Relaxed structures: Au7In3 with Pd on 13 of 42 Au sites

The cell and atoms relaxed within their starting symmetry. The learned potential PET-MAD chose the sites of any additives.

The crystal (Au29In18Pd13), relaxed in r2SCAN:
60
Lattice="8.5441 0.03 -0.0294 0.0434 12.1408 -0.0152 -0.0582 -6.0837 10.5447" pbc="T T T"
Au 0.514 12.068 0.062
Pd 4.966 9.405 0.17
Au 7.829 9.539 0.347
In 2.271 9.816 0.318
Pd 3.12 7.188 0.869
Au 6.028 6.956 1.048
Pd 7.475 4.453 1.197
Au 1.827 4.506 1.426
In 0.344 6.939 1.467
In 4.686 4.546 1.734
In 2.194 1.539 1.796
Au 7.816 1.687 2.008
In 6.368 -0.859 2.095
Pd 4.922 1.641 2.247
Au 3.553 -0.982 2.451
Au 0.666 -1.056 2.673
In 4.62 8.469 2.908
Au 1.771 8.569 3.204
Pd 7.435 8.885 3.17
Au 3.01 6.092 3.477
Au 7.118 6.091 3.493
In 0.34 3.891 3.708
Pd 3.13 3.302 3.853
Au 6.048 3.523 3.972
Au 1.098 1.276 4.426
Au 6.805 0.877 4.503
Pd 5.355 -1.646 4.65
In 4.011 0.915 4.846
Au 2.5 -1.493 5.033
In 8.088 -1.519 5.232
In 0.19 7.443 5.415
Au 5.85 7.731 5.354
In 4.615 5.233 5.702
Au 1.739 5.09 5.811
Au 3.018 7.763 5.812
Pd 7.392 4.976 6.096
In 8.071 2.358 6.629
Au 2.509 2.494 6.706
Pd 5.352 2.798 6.736
Au 1.182 0.023 7
Au 5.733 -0.035 6.967
Pd 1.029 -2.799 7.295
In 3.917 -2.234 7.343
Au 6.677 -2.678 7.418
Pd 4.915 7.211 7.961
Au 7.856 7.026 8.122
Au 0.695 4.372 8.319
Au 3.564 4.553 8.318
In 2.18 7.044 8.493
In 6.362 4.666 8.673
In 3.979 1.405 8.851
Au 6.771 1.582 9.013
In 8.126 -1.003 9.152
Au 2.449 -0.963 9.324
Au 1.038 1.604 9.374
Pd 5.36 -1.117 9.605
In 6.377 -3.761 10.205
Pd 0.635 -3.42 10.183
Au 3.594 -3.337 10.232
Au 4.523 -6.039 10.526
